Relaxed structures from a DFT study of these cases:
- the reaction Sn(hfac)2* + F* + Hhfac(g) → Sn(hfac)3* + HF(g) at a top Sn atom (originally bonded to 5 O and 1 F) on fluorinated rutile SnO2(110), with 9.3 F per nm²
- the reaction Sn(hfac)3* + F* → Sn vacancy + SnF(hfac)3(g) at a top Sn atom (originally bonded to 5 O and 1 F) on fluorinated rutile SnO2(110), with 9.3 F per nm²
- the reaction Sn* + 4 F* → Sn vacancy + SnF4(g) at a top Sn atom (originally bonded to 5 O and 1 F) on fluorinated rutile SnO2(110), with 9.3 F per nm²
- the reaction Sn* + 4 F* + 3 Hhfac(g) → Sn vacancy + SnF(hfac)3(g) + 3 HF(g) at a top Sn atom (originally bonded to 5 O and 1 F) on fluorinated rutile SnO2(110), with 9.3 F per nm²
- a top Sn atom (originally bonded to 5 O and 1 F) carrying 2 hfac (the surface has 2 F fewer) on fluorinated rutile SnO2(110), with 9.3 F per nm²
- a top Sn atom (originally bonded to 5 O and 1 F) carrying 3 hfac (the surface has 3 F fewer) on fluorinated rutile SnO2(110), with 9.3 F per nm²

They can include metastable forms and reference structures, such as a clean host or a free molecule. Learned potentials proposed many of the starting structures, and made any amorphous part.

A slab (C15F39H3O90Sn48), relaxed in r2SCAN+rVV10 with the first 78 atoms held:
195
Lattice="11.7086 0 0 4.0184 10.9974 0 0 0 35" pbc="T T F"
F 2.622 1.834 6.001
F 5.241 3.667 6.001
F 7.865 5.499 6.001
F 10.487 7.33 6.001
F 13.108 9.16 6
F 4.019 10.996 6
F 7.162 0.92 6.77
F 9.783 2.751 6.77
F 12.404 4.586 6.769
F 3.317 6.419 6.77
F 5.939 8.251 6.77
F 8.559 10.085 6.769
Sn 11.705 0.003 7.896
Sn 2.618 1.837 7.897
Sn 5.239 3.67 7.898
Sn 7.86 5.502 7.898
Sn 10.481 7.336 7.897
Sn 13.102 9.168 7.897
O 9.626 0.187 8.003
O 4.697 1.655 8.011
O 12.247 2.02 8.004
O 7.318 3.487 8.01
O 3.159 3.853 8.006
O 9.939 5.321 8.011
O 5.781 5.686 8.006
O 12.56 7.154 8.012
O 8.402 7.519 8.005
O 3.473 8.987 8.01
O 11.023 9.352 8.005
O 6.094 10.82 8.011
Sn 5.851 0.004 8.1
Sn 8.472 1.837 8.101
Sn 11.093 3.67 8.098
Sn 13.714 5.503 8.1
Sn 4.627 7.336 8.1
Sn 7.248 9.169 8.099
O 7.161 0.921 9.353
O 9.782 2.755 9.352
O 12.402 4.587 9.352
O 3.316 6.42 9.352
O 5.937 8.254 9.352
O 8.558 10.087 9.352
O 11.704 0.006 9.982
O 2.617 1.838 9.983
O 5.239 3.671 9.983
O 7.86 5.503 9.983
O 10.481 7.336 9.983
O 13.102 9.17 9.983
Sn 1.308 0.92 11.277
Sn 3.929 2.753 11.277
Sn 6.55 4.586 11.278
Sn 9.171 6.419 11.278
Sn 11.792 8.252 11.277
Sn 14.413 10.085 11.277
O 9.217 0.772 11.363
Sn 7.162 0.921 11.416
O 5.106 1.071 11.364
O 11.839 2.604 11.364
Sn 9.783 2.753 11.415
O 7.727 2.903 11.363
O 2.751 4.437 11.364
Sn 12.404 4.586 11.414
O 10.348 4.736 11.364
O 5.373 6.27 11.362
Sn 3.317 6.42 11.415
O 12.969 6.569 11.362
O 7.994 8.103 11.363
Sn 5.938 8.252 11.415
O 3.882 8.402 11.363
O 10.614 9.936 11.362
Sn 8.559 10.085 11.415
O 6.503 10.235 11.362
O 11.706 0.004 12.594
O 2.618 1.837 12.595
O 5.239 3.671 12.595
O 7.86 5.504 12.595
O 10.482 7.336 12.595
O 13.102 9.169 12.594
O 7.179 0.925 13.4
O 12.384 4.601 13.448
O 8.577 10.089 13.449
O 9.761 2.735 13.462
O 3.311 6.442 13.454
O 5.924 8.263 13.454
Sn 0.005 0.004 14.638
Sn 5.242 3.659 14.642
Sn 10.475 7.337 14.63
Sn 13.09 9.18 14.647
Sn 5.897 0.044 14.747
O 9.671 0.144 14.697
O 4.653 1.686 14.651
Sn 2.623 1.857 14.659
O 12.275 1.993 14.71
O 7.303 3.541 14.692
Sn 11.07 3.661 14.73
O 3.172 3.835 14.663
O 9.906 5.357 14.725
Sn 7.848 5.505 14.655
Sn 13.713 5.503 14.749
O 5.798 5.665 14.696
O 12.534 7.182 14.729
O 8.418 7.485 14.699
O 3.446 9.016 14.739
Sn 7.254 9.177 14.723
O 11.041 9.299 14.668
O 6.083 10.865 14.712
Sn 8.431 1.804 14.805
Sn 4.63 7.341 14.781
O 7.146 0.908 16.016
O 12.387 4.564 16.041
O 8.596 10.068 16.016
O 9.791 2.733 16.059
O 3.321 6.399 16.059
O 5.957 8.292 16.071
O 0.027 0.04 16.715
O 5.215 3.651 16.675
O 10.444 7.362 16.722
O 13.033 9.198 16.738
O 2.666 1.88 16.764
O 7.814 5.535 16.762
Sn 1.332 0.966 17.965
Sn 6.425 4.628 17.989
O 10.287 4.68 18.049
O 5.363 6.348 18.009
Sn 9.166 6.422 18.009
O 12.998 6.568 17.978
Sn 11.812 8.166 17.972
Sn 14.392 10.135 17.964
Sn 8.517 10.178 17.995
Sn 9.815 2.646 18.088
Sn 4.031 2.733 18.136
F 7.826 3.108 18.129
Sn 12.382 4.602 18.082
Sn 3.33 6.393 18.122
Sn 5.906 8.31 18.15
O 3.812 8.461 18.083
O 6.476 10.284 18.104
O 11.873 2.616 18.235
O 2.712 4.392 18.154
O 8.05 8.178 18.174
O 9.367 0.766 18.265
F 10.507 9.705 18.334
O 4.944 0.988 18.43
O 5.282 3.74 19.315
F 7.768 5.599 19.302
O 10.627 7.122 19.34
F 13.025 9.156 19.289
F 4.137 10.977 19.313
F 2.501 1.869 19.394
F 12.133 5.052 20.051
F 3.302 6.434 20.057
F 5.952 8.263 20.071
O 9.591 2.957 20.206
F 7.471 0.786 20.349
F 8.074 10.117 20.528
F 9.47 0.388 21.119
C 8.757 2.643 21.087
C 8.383 1.148 21.249
O 9.334 5.469 21.304
Sn 11.01 6.585 21.278
O 9.838 8.436 21.327
F 3.323 8.934 21.25
O 12.802 7.539 21.464
C 8.462 10.305 21.81
F 5.017 0.507 21.897
C 8.13 3.552 21.955
C 8.438 4.894 22.001
C 13.813 7.061 22.084
C 3.226 8.098 22.27
C 9.428 9.187 22.251
O 11.741 4.955 22.421
F 7.443 6.995 22.409
F 7.869 0.91 22.472
F 1.449 2.559 22.504
F 4.405 7.531 22.502
H 7.359 3.183 22.613
F 7.364 10.305 22.56
C 2.245 5.827 22.701
C 12.946 4.877 22.799
C 7.634 5.794 22.954
H 3.213 5.59 23.114
F 6.446 5.269 23.258
C 1.551 3.514 23.435
O 10.939 7.087 23.4
F 14.601 8.823 23.366
C 9.733 9.118 23.603
F 2.783 3.462 23.955
F 8.317 5.962 24.104
C 10.491 8.058 24.07
H 9.346 9.858 24.286
F 12.384 3.246 24.41
C 10.866 7.978 25.556
F 12.194 8.1 25.682
F 10.504 6.8 26.067
F 10.287 8.946 26.277

A slab (C15F39H3O90Sn48), relaxed in r2SCAN+rVV10 with the first 78 atoms held:
195
Lattice="11.7086 0 0 4.0184 10.9974 0 0 0 35" pbc="T T F"
F 2.622 1.834 6.001
F 5.241 3.667 6.001
F 7.865 5.499 6.001
F 10.487 7.33 6.001
F 13.108 9.16 6
F 4.019 10.996 6
F 7.162 0.92 6.77
F 9.783 2.751 6.77
F 12.404 4.586 6.769
F 3.317 6.419 6.77
F 5.939 8.251 6.77
F 8.559 10.085 6.769
Sn 11.705 0.003 7.896
Sn 2.618 1.837 7.897
Sn 5.239 3.67 7.898
Sn 7.86 5.502 7.898
Sn 10.481 7.336 7.897
Sn 13.102 9.168 7.897
O 9.626 0.187 8.003
O 4.697 1.655 8.011
O 12.247 2.02 8.004
O 7.318 3.487 8.01
O 3.159 3.853 8.006
O 9.939 5.321 8.011
O 5.781 5.686 8.006
O 12.56 7.154 8.012
O 8.402 7.519 8.005
O 3.473 8.987 8.01
O 11.023 9.352 8.005
O 6.094 10.82 8.011
Sn 5.851 0.004 8.1
Sn 8.472 1.837 8.101
Sn 11.093 3.67 8.098
Sn 13.714 5.503 8.1
Sn 4.627 7.336 8.1
Sn 7.248 9.169 8.099
O 7.161 0.921 9.353
O 9.782 2.755 9.352
O 12.402 4.587 9.352
O 3.316 6.42 9.352
O 5.937 8.254 9.352
O 8.558 10.087 9.352
O 11.704 0.006 9.982
O 2.617 1.838 9.983
O 5.239 3.671 9.983
O 7.86 5.503 9.983
O 10.481 7.336 9.983
O 13.102 9.17 9.983
Sn 1.308 0.92 11.277
Sn 3.929 2.753 11.277
Sn 6.55 4.586 11.278
Sn 9.171 6.419 11.278
Sn 11.792 8.252 11.277
Sn 14.413 10.085 11.277
O 9.217 0.772 11.363
Sn 7.162 0.921 11.416
O 5.106 1.071 11.364
O 11.839 2.604 11.364
Sn 9.783 2.753 11.415
O 7.727 2.903 11.363
O 2.751 4.437 11.364
Sn 12.404 4.586 11.414
O 10.348 4.736 11.364
O 5.373 6.27 11.362
Sn 3.317 6.42 11.415
O 12.969 6.569 11.362
O 7.994 8.103 11.363
Sn 5.938 8.252 11.415
O 3.882 8.402 11.363
O 10.614 9.936 11.362
Sn 8.559 10.085 11.415
O 6.503 10.235 11.362
O 11.706 0.004 12.594
O 2.618 1.837 12.595
O 5.239 3.671 12.595
O 7.86 5.504 12.595
O 10.482 7.336 12.595
O 13.102 9.169 12.594
O 7.172 0.897 13.394
O 9.779 2.725 13.447
O 12.405 4.6 13.448
O 3.315 6.426 13.457
O 5.933 8.252 13.451
O 8.586 10.077 13.453
O 4.664 1.679 14.63
O 7.311 3.537 14.644
Sn 5.251 3.652 14.649
Sn 10.483 7.324 14.641
Sn 4.023 10.994 14.635
O 9.67 0.145 14.699
Sn 2.633 1.847 14.657
O 12.279 1.989 14.72
Sn 11.089 3.665 14.709
O 3.182 3.829 14.686
O 9.91 5.347 14.703
Sn 7.852 5.499 14.661
O 5.803 5.66 14.719
O 12.54 7.18 14.727
O 8.425 7.477 14.727
O 3.445 9.012 14.714
Sn 7.258 9.173 14.723
Sn 13.093 9.175 14.656
O 11.042 9.289 14.699
O 6.08 10.857 14.701
Sn 5.897 0.034 14.769
Sn 8.422 1.8 14.751
Sn 2.013 5.499 14.774
Sn 4.627 7.336 14.775
O 7.164 0.926 16.009
O 9.753 2.765 16.004
O 8.582 10.078 16.026
O 12.365 4.581 16.054
O 3.306 6.435 16.068
O 5.952 8.287 16.057
O 0.011 0.013 16.709
O 2.71 1.829 16.744
O 5.302 3.586 16.681
O 10.479 7.288 16.746
O 7.858 5.47 16.785
O 13.049 9.197 16.756
Sn 1.353 0.931 17.937
Sn 9.841 2.646 17.971
O 2.791 4.388 18.004
Sn 6.45 4.609 18.031
O 5.379 6.328 18.002
Sn 9.178 6.403 18.045
Sn 11.824 8.154 17.996
Sn 8.521 10.145 18.015
Sn 14.398 10.137 17.995
O 11.867 2.555 18.063
Sn 4.053 2.713 18.129
Sn 12.452 4.533 18.113
Sn 3.335 6.384 18.142
O 12.975 6.535 18.081
O 8.036 8.154 18.144
Sn 5.897 8.292 18.125
O 3.814 8.451 18.079
O 6.48 10.255 18.089
O 10.312 4.649 18.198
F 10.543 9.74 18.166
F 7.917 3.128 18.335
O 9.422 0.81 18.405
O 4.909 0.945 18.518
F 2.457 1.939 19.333
O 5.287 3.716 19.32
F 7.789 5.611 19.335
F 13.052 9.17 19.293
F 4.172 10.949 19.309
O 10.519 7.289 19.397
F 12.486 4.452 20.034
F 3.299 6.425 20.064
F 5.916 8.283 20.054
F 7.37 1.096 20.234
F 6.977 10.889 20.929
O 8.598 8.827 21.078
O 10.866 9.699 21.076
Sn 10.412 7.571 21.405
F 14.952 8.885 21.367
C 6.994 1.026 21.496
F 5.793 1.607 21.636
O 12.491 7.915 21.606
O 8.774 6.263 21.684
F 6.666 4.473 21.878
C 7.615 8.814 21.879
O 11.075 5.642 21.98
C 6.902 10.161 22.042
C 10.897 10.563 21.977
F 11.204 3.045 22.11
C 13.428 7.225 22.121
F 7.876 1.704 22.249
C 12.195 5.196 22.353
C 7.742 6.498 22.384
C 2.977 8.064 22.375
F 5.628 10.038 22.398
F 1.63 3.11 22.485
C 13.376 5.907 22.519
F 4.049 7.314 22.633
C 7.182 7.735 22.638
C 12.171 3.706 22.739
C 7.08 5.218 22.906
H 2.559 5.41 22.866
F 7.54 10.845 23.019
H 6.312 7.827 23.265
O 10.261 8.031 23.411
C 10.76 10.379 23.365
F 14.45 8.826 23.469
F 7.96 4.503 23.618
F 6.027 5.482 23.689
H 6.829 0.251 23.998
C 10.448 9.178 23.955
F 11.942 3.614 24.065
C 10.221 9.115 25.469
F 8.937 8.814 25.71
F 10.982 8.16 26.011
F 10.5 10.271 26.076

A slab (C15F39H3O90Sn48), relaxed in r2SCAN+rVV10 with the first 78 atoms held:
195
Lattice="11.7086 0 0 4.0184 10.9974 0 0 0 35" pbc="T T F"
F 2.622 1.834 6.001
F 5.241 3.667 6.001
F 7.865 5.499 6.001
F 10.487 7.33 6.001
F 13.108 9.16 6
F 4.019 10.996 6
F 7.162 0.92 6.77
F 9.783 2.751 6.77
F 12.404 4.586 6.769
F 3.317 6.419 6.77
F 5.939 8.251 6.77
F 8.559 10.085 6.769
Sn 11.705 0.003 7.896
Sn 2.618 1.837 7.897
Sn 5.239 3.67 7.898
Sn 7.86 5.502 7.898
Sn 10.481 7.336 7.897
Sn 13.102 9.168 7.897
O 9.626 0.187 8.003
O 4.697 1.655 8.011
O 12.247 2.02 8.004
O 7.318 3.487 8.01
O 3.159 3.853 8.006
O 9.939 5.321 8.011
O 5.781 5.686 8.006
O 12.56 7.154 8.012
O 8.402 7.519 8.005
O 3.473 8.987 8.01
O 11.023 9.352 8.005
O 6.094 10.82 8.011
Sn 5.851 0.004 8.1
Sn 8.472 1.837 8.101
Sn 11.093 3.67 8.098
Sn 13.714 5.503 8.1
Sn 4.627 7.336 8.1
Sn 7.248 9.169 8.099
O 7.161 0.921 9.353
O 9.782 2.755 9.352
O 12.402 4.587 9.352
O 3.316 6.42 9.352
O 5.937 8.254 9.352
O 8.558 10.087 9.352
O 11.704 0.006 9.982
O 2.617 1.838 9.983
O 5.239 3.671 9.983
O 7.86 5.503 9.983
O 10.481 7.336 9.983
O 13.102 9.17 9.983
Sn 1.308 0.92 11.277
Sn 3.929 2.753 11.277
Sn 6.55 4.586 11.278
Sn 9.171 6.419 11.278
Sn 11.792 8.252 11.277
Sn 14.413 10.085 11.277
O 9.217 0.772 11.363
Sn 7.162 0.921 11.416
O 5.106 1.071 11.364
O 11.839 2.604 11.364
Sn 9.783 2.753 11.415
O 7.727 2.903 11.363
O 2.751 4.437 11.364
Sn 12.404 4.586 11.414
O 10.348 4.736 11.364
O 5.373 6.27 11.362
Sn 3.317 6.42 11.415
O 12.969 6.569 11.362
O 7.994 8.103 11.363
Sn 5.938 8.252 11.415
O 3.882 8.402 11.363
O 10.614 9.936 11.362
Sn 8.559 10.085 11.415
O 6.503 10.235 11.362
O 11.706 0.004 12.594
O 2.618 1.837 12.595
O 5.239 3.671 12.595
O 7.86 5.504 12.595
O 10.482 7.336 12.595
O 13.102 9.169 12.594
O 7.155 0.894 13.398
O 9.771 2.73 13.444
O 12.402 4.608 13.446
O 3.314 6.436 13.457
O 5.936 8.264 13.457
O 8.584 10.083 13.464
O 7.309 3.536 14.642
Sn 5.25 3.66 14.644
Sn 10.479 7.328 14.633
Sn 4.024 10.992 14.635
O 9.672 0.147 14.684
O 4.658 1.687 14.656
Sn 8.419 1.797 14.742
Sn 2.626 1.853 14.653
O 12.269 1.988 14.703
Sn 11.084 3.663 14.7
O 3.18 3.836 14.673
O 9.908 5.346 14.707
Sn 7.848 5.497 14.655
O 5.804 5.667 14.697
O 12.541 7.186 14.738
O 8.423 7.47 14.727
O 3.444 9.014 14.72
Sn 7.266 9.177 14.747
Sn 13.093 9.183 14.651
O 11.044 9.291 14.708
O 6.079 10.861 14.719
Sn 5.886 0.036 14.807
Sn 2.018 5.507 14.77
Sn 4.632 7.341 14.777
O 7.186 0.921 16.015
O 9.759 2.75 16.006
O 12.367 4.574 16.037
O 3.317 6.43 16.077
O 5.943 8.29 16.067
O 8.591 10.049 16.061
O 11.703 0.018 16.717
O 2.648 1.884 16.729
O 5.291 3.651 16.67
O 10.48 7.287 16.728
O 7.842 5.453 16.78
O 13.063 9.218 16.758
Sn 1.35 0.929 17.925
Sn 11.835 8.156 17.95
Sn 9.835 2.635 17.976
O 2.772 4.389 18.026
O 5.383 6.332 18.041
Sn 9.162 6.404 18.006
O 12.978 6.536 18.047
Sn 14.404 10.136 18.02
O 11.865 2.556 18.107
Sn 4.051 2.738 18.078
Sn 12.436 4.539 18.076
Sn 6.454 4.609 18.051
O 8.035 8.134 18.113
Sn 5.917 8.293 18.137
O 3.82 8.453 18.109
Sn 8.537 10.164 18.093
O 6.487 10.265 18.112
O 4.985 1.019 18.23
O 10.304 4.65 18.162
Sn 3.338 6.384 18.16
F 10.563 9.729 18.205
O 9.418 0.8 18.444
F 7.913 3.107 18.359
F 2.503 1.862 19.337
O 5.266 3.727 19.317
F 7.839 5.571 19.349
O 10.552 7.264 19.349
F 13.049 9.121 19.322
F 4.177 10.959 19.326
F 12.42 4.518 20.013
F 3.228 6.398 20.083
F 5.93 8.291 20.07
O 8.558 9.947 20.273
F 7.469 0.893 20.623
F 10.199 2.896 20.997
F 4.61 1.508 21.057
O 10.968 9.427 21.246
O 8.477 7.329 21.312
Sn 10.5 7.4 21.329
C 8.046 10.211 21.378
F 9.34 0.247 21.526
C 8.029 0.459 21.736
O 10.403 5.38 21.671
O 12.513 7.285 21.781
C 4.002 0.677 21.879
F 12.069 2.379 21.97
F 2.751 1.094 22.103
C 10.998 3.156 22.05
C 11.355 4.65 22.091
F 6.164 6.096 22.064
C 7.644 7.918 22.092
C 11.422 10.129 22.198
C 7.511 9.272 22.277
C 13.076 6.322 22.402
F 3.277 7.739 22.432
C 12.582 5.049 22.612
F 7.906 1.4 22.682
C 6.792 6.924 22.886
H 13.239 4.301 23.028
C 2.711 6.711 23.033
F 4.659 0.718 23.067
F 3.556 5.685 23.084
H 6.897 9.631 23.09
F 10.321 2.834 23.162
O 10.288 7.73 23.401
C 11.423 9.826 23.556
F 7.595 6.196 23.686
F 5.893 7.54 23.663
C 10.843 8.67 24.054
H 11.843 10.541 24.245
F 14.146 7.083 24.314
C 10.781 8.439 25.57
F 11.321 7.256 25.871
F 9.503 8.434 25.966
F 11.43 9.386 26.253
